Relaxed surfaces of In3Se2S2 (C2/m)

Miller indices refer to the conventional cell with roughly a = 13.0 Å, b = 3.9 Å, c = 6.8 Å, beta = 98.2°. A slab's termination, or an adsorbate's site, needn't be the most stable one. Unless it was free, the lattice is the bulk crystal's, which may come from another functional.

A (100) slab (6 In, 4 S and 4 Se atoms), relaxed in r2SCAN with the first 7 atoms held:
14
Lattice="3.8847 0 0 0 6.7719 0 0 0 25.5227" pbc="T T F"
In 1.942 5.523 10.283
In 0 2.167 10.443
S 0 6.695 11.878
Se 1.942 3.258 11.967
In 1.942 0.919 13.555
Se 1.942 5.351 15.144
S 0 1.914 15.233
In 0 0.063 7.029
Se 0 4.415 8.775
S 1.942 0.989 8.914
In 0 6.483 16.817
In 1.942 3.012 17.115
S 1.942 0.772 18.164
Se 0 4.242 18.344

A (201) slab (24 In, 16 S and 16 Se atoms), relaxed in r2SCAN:
56
Lattice="7.7695 0 0 -1.9424 9.9959 0 0 0 31.6438" pbc="T T F"
In 5.825 9.917 7.06
S 1.9 1.972 7.931
S 5.87 1.975 7.925
In 3.885 3.645 8.588
In 0 3.653 8.617
Se 1.949 5.486 8.818
Se 5.819 5.491 8.823
Se 1.946 9.207 9.963
Se 5.825 9.227 9.958
In 1.964 0.997 10.356
In 5.807 1.005 10.356
S 3.89 2.931 11.048
S -0.006 2.947 11.079
In 1.938 4.836 11.463
In 5.831 4.837 11.465
S -0.013 6.612 12.191
S 3.898 6.608 12.196
In 1.943 8.626 12.588
In 5.826 8.575 12.65
Se 1.93 0.378 13.167
Se 5.839 0.377 13.17
Se 1.946 4.01 14.201
Se 5.825 4.006 14.203
In 0 5.805 14.711
In 3.885 5.807 14.715
S 1.941 7.757 15.127
S 5.828 7.741 15.175
In 0.002 9.572 15.821
In 3.883 9.571 15.822
S -0.001 1.406 16.469
S 3.886 1.39 16.517
In 1.942 3.34 16.929
In 5.827 3.342 16.933
Se 0.002 5.141 17.441
Se 3.882 5.137 17.442
Se -0.012 8.771 18.473
Se 3.897 8.769 18.476
In 0.001 0.573 18.994
In 3.884 0.522 19.056
S 1.93 2.54 19.448
S 5.84 2.535 19.453
In -0.004 4.311 20.179
In 3.889 4.311 20.181
S 1.938 6.216 20.595
S 5.833 6.201 20.565
In 0.02 8.142 21.288
In 3.863 8.15 21.288
Se 1.939 9.936 21.681
Se 5.829 9.917 21.686
Se 0.008 3.657 22.821
Se 3.878 3.661 22.826
In 5.828 5.494 23.026
In 1.943 5.502 23.056
S -0.043 7.172 23.719
S 3.927 7.176 23.713
In 5.829 9.226 24.583

A (40-1) slab (24 In, 16 S and 16 Se atoms), relaxed in r2SCAN with the first 22 atoms held:
56
Lattice="7.7695 0 0 1.9424 14.1482 0 0 0 26.5654" pbc="T T F"
In 3.885 0.457 11.069
In 7.769 0.457 11.069
S 1.942 11.955 11.337
S 5.827 11.955 11.337
S 1.942 6.174 12.172
S 5.827 6.174 12.172
In 1.942 3.524 12.441
In 5.827 3.524 12.441
Se 1.942 0.742 12.921
Se 5.827 0.742 12.921
In 3.885 12.086 13.283
In 7.769 12.086 13.283
Se 3.885 9.281 13.644
Se 7.769 9.281 13.644
In 3.885 6.5 14.125
In 7.769 6.5 14.125
S 3.885 3.85 14.393
S 7.769 3.85 14.393
S 1.942 12.217 15.229
S 5.827 12.217 15.229
In 1.942 9.567 15.497
In 5.827 9.567 15.497
In 7.77 0.327 7.148
Se 1.943 11.049 7.557
Se 5.827 11.037 7.566
S 1.94 6.201 8.368
S 5.829 6.204 8.369
In 5.827 8.675 8.64
In 1.942 8.67 8.656
S 1.903 0.131 9.213
S 5.867 0.133 9.213
In 3.892 11.725 9.376
In 7.763 11.727 9.376
In 3.886 6.038 10.134
In 7.768 6.045 10.136
Se 3.887 8.911 10.34
Se 7.767 8.912 10.341
Se 3.885 3.285 10.569
Se 7.769 3.299 10.563
Se 1.942 6.725 16.002
Se 5.827 6.739 15.996
Se 1.945 1.112 16.225
Se 5.824 1.113 16.226
In 1.944 3.979 16.429
In 5.826 3.986 16.432
In 3.892 12.445 17.19
In 7.762 12.447 17.189
S 3.845 9.891 17.353
S 7.809 9.892 17.352
In 3.884 1.349 17.925
In 7.769 1.353 17.909
S 3.883 3.82 18.196
S 7.772 3.823 18.197
Se 1.942 13.123 19.008
Se 5.827 13.135 19
In 1.942 9.696 19.418

A (10-1) slab (12 In, 8 S and 8 Se atoms), relaxed in r2SCAN:
28
Lattice="3.8847 0 0 0 13.6911 0 0 0 27.035" pbc="T T F"
Se 0 11.658 7.11
S 1.942 1.515 7.401
In 0 0.215 8.51
In 1.942 10.784 8.765
In 1.942 3.094 9.324
Se 1.942 5.564 10.147
S 0 9.564 10.091
S 1.942 12.776 10.335
Se 0 2.075 10.728
In 1.942 8.102 11.8
In 0 11.579 11.89
In 0 4.729 11.969
Se 1.942 10.46 13.39
S 1.942 3.701 13.516
S 0 6.806 13.519
Se 0 0.047 13.645
In 1.942 5.778 15.066
In 1.942 12.619 15.146
In 0 2.405 15.235
Se 1.942 8.432 16.307
S 0 11.422 16.7
S 1.942 0.943 16.944
Se 0 4.943 16.888
In 0 7.413 17.711
In 0 13.414 18.27
In 1.942 10.292 18.525
S 0 8.992 19.634
Se 1.942 12.54 19.925
